Relaxed structures: Pm-3m Cu3Au(110) on Im-3m W(110)

3 cells of Cu3Au(110) on 8 of W(110), with [1-11] along [001]; the film is strained by −2.1% and −2.1% in the plane and +2.3% along its normal. The learned potential PET-MAD placed the film on the substrate, for up to three pairs of terminations. DFT then relaxed up to 6 Å on each side of the interface, with the rest of the substrate held and the rest of the film rigid, and the same atoms of each slab alone.

The interface (15 Au, 45 Cu and 48 W atoms), relaxed in r2SCAN+rVV10:
108
Lattice="3.6475 5.1584 0 -7.295 5.1584 0 0 0 38.4" pbc="T T F"
W -1.823 1.292 6.694
W 0.913 1.292 6.694
W -5.47 3.871 6.694
W -2.735 3.872 6.694
W 0.001 3.871 6.694
W 2.737 3.871 6.694
W -3.647 6.451 6.694
W -0.911 6.451 6.694
W 0.001 0.001 8.845
W -3.646 2.58 8.845
W -0.911 2.58 8.845
W 1.825 2.581 8.845
W -4.558 5.16 8.845
W -1.823 5.16 8.845
W 0.913 5.16 8.845
W -2.734 7.739 8.845
W -1.824 1.29 11.073
W 0.912 1.29 11.073
W -5.471 3.869 11.073
W -2.736 3.869 11.073
W 0 3.869 11.073
W 2.736 3.869 11.073
W -3.647 6.448 11.073
W -0.912 6.448 11.073
W 0 0 13.308
W -3.646 2.578 13.309
W -0.912 2.579 13.319
W 1.821 2.581 13.312
W -4.56 5.158 13.316
W -1.824 5.159 13.311
W 0.911 5.158 13.304
W -2.736 7.737 13.3
W -1.808 1.295 15.538
W -5.454 3.879 15.524
W 2.729 3.867 15.505
W -3.666 6.437 15.538
W -0.914 6.449 15.507
W 0.913 1.293 15.588
W -2.731 3.871 15.59
W -0.019 3.862 15.551
W 0.908 5.164 17.64
W -2.741 7.746 17.607
W -0.002 7.694 17.724
W -3.645 10.266 17.724
W 1.832 2.633 17.762
W -1.819 5.221 17.772
W -0.918 2.56 17.893
W -4.565 5.139 17.875
Cu -2.682 3.805 19.726
Cu -6.383 6.373 19.722
Cu -0.303 4.505 19.773
Cu 2.206 5.613 19.789
Cu -3.835 7.099 19.756
Cu -1.565 8.135 19.784
Au 1.6 3.346 20.949
Au 0.304 6.782 20.943
Cu -3.326 9.387 20.929
Cu -0.883 2.493 21.005
Au -4.537 5.06 21.045
Cu -2.071 5.89 20.953
Cu -2.7 3.757 22.345
Cu -0.249 4.627 22.35
Cu -6.361 6.37 22.34
Cu -3.9 7.22 22.348
Cu 2.146 5.5 22.355
Cu -1.496 8.059 22.36
Au -0.878 2.485 23.695
Cu 1.558 3.342 23.668
Cu -4.527 5.064 23.693
Au -2.092 5.911 23.683
Cu 0.336 6.78 23.668
Au -3.311 9.369 23.679
Cu -2.702 3.772 25.025
Cu -0.27 4.632 25.025
Cu 2.162 5.492 25.025
Cu -6.349 6.352 25.025
Cu -3.917 7.211 25.025
Cu -1.486 8.071 25.025
Cu -0.878 2.483 26.372
Au 1.554 3.343 26.372
Au -4.525 5.062 26.372
Cu -2.094 5.922 26.372
Au 0.338 6.782 26.372
Cu -3.31 9.361 26.372
Cu -2.703 3.772 27.706
Cu -0.267 4.633 27.712
Cu 2.161 5.492 27.706
Cu -6.346 6.352 27.712
Cu -3.919 7.211 27.706
Cu -1.483 8.071 27.712
Au -0.881 2.481 29.026
Cu 1.55 3.344 29.042
Cu -4.529 5.063 29.042
Au -2.097 5.919 29.026
Cu 0.335 6.782 29.042
Au -3.312 9.358 29.026
Cu -2.706 3.77 30.419
Cu -0.264 4.633 30.416
Cu 2.158 5.489 30.419
Cu -6.344 6.352 30.416
Cu -3.922 7.209 30.419
Cu -1.48 8.072 30.416
Cu -0.877 2.483 31.623
Cu -2.093 5.922 31.623
Cu -3.309 9.361 31.623
Au 1.552 3.344 31.733
Au -4.527 5.063 31.733
Au 0.337 6.783 31.733

The strained slab of Pm-3m Cu3Au(110) alone (15 Au and 45 Cu atoms), relaxed in r2SCAN+rVV10:
60
Lattice="3.6475 5.1584 0 -7.295 5.1584 0 0 0 25.6" pbc="T T F"
Cu -2.626 3.797 6.828
Cu -0.352 4.602 6.828
Cu 2.241 5.517 6.828
Cu -6.427 6.322 6.829
Cu -3.842 7.235 6.829
Cu -1.566 8.041 6.829
Cu -0.879 2.48 7.99
Au 1.552 3.341 7.952
Au -4.527 5.059 7.954
Cu -2.095 5.919 7.99
Au 0.337 6.778 7.951
Cu -3.311 9.358 7.99
Cu -2.712 3.765 9.38
Cu -0.261 4.634 9.38
Cu 2.151 5.485 9.38
Cu -6.34 6.354 9.38
Cu -3.929 7.205 9.38
Cu -1.476 8.072 9.381
Au -0.879 2.481 10.701
Cu 1.553 3.341 10.691
Cu -4.527 5.06 10.691
Au -2.095 5.919 10.701
Cu 0.337 6.779 10.691
Au -3.31 9.359 10.701
Cu -2.703 3.77 12.034
Cu -0.271 4.63 12.034
Cu 2.161 5.49 12.034
Cu -6.35 6.349 12.034
Cu -3.919 7.209 12.034
Cu -1.487 8.069 12.034
Cu -0.879 2.481 13.381
Au 1.553 3.34 13.381
Au -4.527 5.06 13.381
Cu -2.095 5.92 13.381
Au 0.337 6.779 13.381
Cu -3.311 9.358 13.381
Cu -2.704 3.77 14.715
Cu -0.268 4.63 14.721
Cu 2.159 5.489 14.715
Cu -6.348 6.35 14.721
Cu -3.92 7.209 14.715
Cu -1.484 8.069 14.721
Au -0.882 2.478 16.035
Au -2.098 5.917 16.035
Au -3.314 9.356 16.035
Cu 1.549 3.341 16.051
Cu -4.53 5.061 16.051
Cu 0.334 6.78 16.051
Cu -2.707 3.767 17.428
Cu -0.266 4.631 17.425
Cu 2.156 5.487 17.428
Cu -6.345 6.35 17.425
Cu -3.923 7.206 17.428
Cu -1.481 8.07 17.425
Cu -0.879 2.481 18.632
Cu -2.094 5.919 18.632
Cu -3.31 9.358 18.632
Au 1.551 3.341 18.742
Au -4.528 5.061 18.742
Au 0.336 6.78 18.742

The interface (15 Au, 45 Cu and 48 W atoms), relaxed in r2SCAN+rVV10:
108
Lattice="3.6475 5.1584 0 -7.295 5.1584 0 0 0 38.4" pbc="T T F"
W -1.823 1.292 6.67
W 0.913 1.292 6.67
W -5.47 3.871 6.67
W -2.735 3.872 6.67
W 0.001 3.871 6.67
W 2.737 3.871 6.67
W -3.647 6.451 6.67
W -0.911 6.451 6.67
W 0.001 0.001 8.821
W -3.646 2.58 8.821
W -0.911 2.58 8.821
W 1.825 2.581 8.821
W -4.558 5.16 8.821
W -1.823 5.16 8.821
W 0.913 5.16 8.821
W -2.734 7.739 8.821
W -1.824 1.29 11.049
W 0.912 1.29 11.049
W -5.471 3.869 11.049
W -2.736 3.869 11.049
W 0 3.869 11.049
W 2.736 3.869 11.049
W -3.647 6.448 11.049
W -0.912 6.448 11.049
W 0 0.001 13.294
W -0.913 2.58 13.289
W 1.821 2.581 13.277
W -4.562 5.159 13.286
W -1.823 5.156 13.278
W 0.912 5.159 13.285
W -2.734 7.738 13.282
W -0.001 7.736 13.294
W 0.896 1.28 15.525
W -2.754 3.859 15.52
W -0.003 3.868 15.497
W -3.652 6.447 15.473
W -0.899 6.457 15.508
W -4.543 9.036 15.501
W -1.819 1.293 15.566
W -5.468 3.873 15.566
W -1.851 5.173 17.6
W -5.454 7.743 17.598
W 0.934 5.12 17.702
W -4.522 5.218 17.745
W -2.763 7.695 17.692
W -0.92 2.636 17.753
W 3.628 5.138 17.84
W -0.003 7.706 17.828
Cu -2.9 4.326 19.801
Cu 1.842 6.389 19.813
Au 0.698 1.924 19.915
Au -0.597 5.519 19.94
Cu -4.266 8.224 19.854
Au -1.784 8.939 19.875
Cu -1.115 3.291 21.201
Cu 1.235 4.182 21.187
Cu -4.763 5.881 21.202
Cu -2.44 6.775 21.172
Cu 0.009 7.61 21.251
Cu -3.602 10.191 21.252
Au -2.971 4.598 22.52
Au 1.863 6.322 22.536
Au -4.224 8.044 22.542
Cu 0.662 2.008 22.564
Cu -0.567 5.469 22.572
Cu -1.78 8.907 22.55
Cu -1.169 3.308 23.889
Cu 1.26 4.175 23.888
Cu -4.805 5.885 23.887
Cu -2.39 6.753 23.882
Cu 0.052 7.62 23.897
Cu -3.61 10.189 23.899
Au 0.655 2.023 25.228
Cu -2.993 4.602 25.228
Au -0.561 5.462 25.228
Cu 1.87 6.322 25.228
Cu -4.209 8.041 25.228
Au -1.777 8.901 25.228
Cu -1.169 3.312 26.575
Cu 1.263 4.172 26.575
Cu -4.817 5.892 26.575
Cu -2.385 6.751 26.575
Cu 0.047 7.611 26.575
Cu -3.601 10.19 26.575
Cu 0.655 2.024 27.917
Au -2.992 4.602 27.9
Cu -0.561 5.463 27.917
Au 1.872 6.321 27.9
Au -4.207 8.041 27.9
Cu -1.777 8.902 27.917
Cu -1.156 3.317 29.222
Cu 1.249 4.167 29.221
Cu -4.831 5.887 29.221
Cu -2.372 6.756 29.222
Cu 0.033 7.606 29.221
Cu -3.587 10.195 29.222
Au 0.655 2.022 30.649
Cu -2.993 4.602 30.595
Au -0.561 5.461 30.649
Cu 1.871 6.321 30.595
Cu -4.208 8.041 30.595
Au -1.776 8.9 30.649
Cu -1.253 3.283 31.753
Cu 1.345 4.201 31.754
Cu -4.734 5.921 31.754
Cu -2.469 6.722 31.753
Cu 0.13 7.64 31.754
Cu -3.685 10.161 31.753

The strained slab of Pm-3m Cu3Au(110) alone (15 Au and 45 Cu atoms), relaxed in r2SCAN+rVV10:
60
Lattice="3.6475 5.1584 0 -7.295 5.1584 0 0 0 25.6" pbc="T T F"
Au 0.651 2.023 6.855
Cu -2.997 4.603 6.933
Au -0.564 5.461 6.855
Cu 1.868 6.318 6.933
Cu -4.213 8.043 6.934
Au -1.781 8.902 6.855
Cu -1.178 3.31 8.147
Cu -4.815 5.894 8.149
Cu -2.393 6.75 8.147
Cu 0.049 7.613 8.146
Cu -3.609 10.188 8.15
Cu 1.263 4.174 8.151
Cu 0.652 2.023 9.545
Cu -0.564 5.463 9.544
Cu -1.779 8.9 9.544
Au -2.996 4.602 9.555
Au 1.867 6.322 9.556
Au -4.211 8.041 9.556
Cu -1.167 3.315 10.876
Cu 1.255 4.17 10.876
Cu -4.824 5.889 10.876
Cu -2.383 6.753 10.877
Cu 0.039 7.61 10.876
Cu -3.599 10.193 10.877
Au 0.653 2.023 12.224
Cu -2.995 4.603 12.224
Au -0.563 5.462 12.224
Cu 1.869 6.322 12.224
Cu -4.211 8.042 12.224
Au -1.779 8.901 12.224
Cu -1.171 3.313 13.571
Cu 1.261 4.173 13.571
Cu -4.819 5.892 13.571
Cu -2.387 6.752 13.571
Cu 0.045 7.612 13.571
Cu -3.603 10.191 13.571
Cu 0.653 2.025 14.912
Au -2.993 4.603 14.895
Cu -0.563 5.463 14.912
Au 1.87 6.322 14.895
Au -4.209 8.041 14.895
Cu -1.779 8.902 14.912
Cu -1.157 3.318 16.218
Cu 1.247 4.168 16.216
Cu -4.832 5.887 16.216
Cu -2.373 6.756 16.218
Cu 0.031 7.607 16.216
Cu -3.589 10.195 16.218
Au 0.653 2.023 17.644
Cu -2.994 4.603 17.591
Au -0.562 5.462 17.644
Cu 1.869 6.322 17.591
Cu -4.21 8.041 17.591
Au -1.778 8.901 17.644
Cu -1.255 3.284 18.749
Cu 1.344 4.202 18.749
Cu -4.735 5.921 18.749
Cu -2.471 6.722 18.749
Cu 0.128 7.641 18.749
Cu -3.687 10.161 18.749
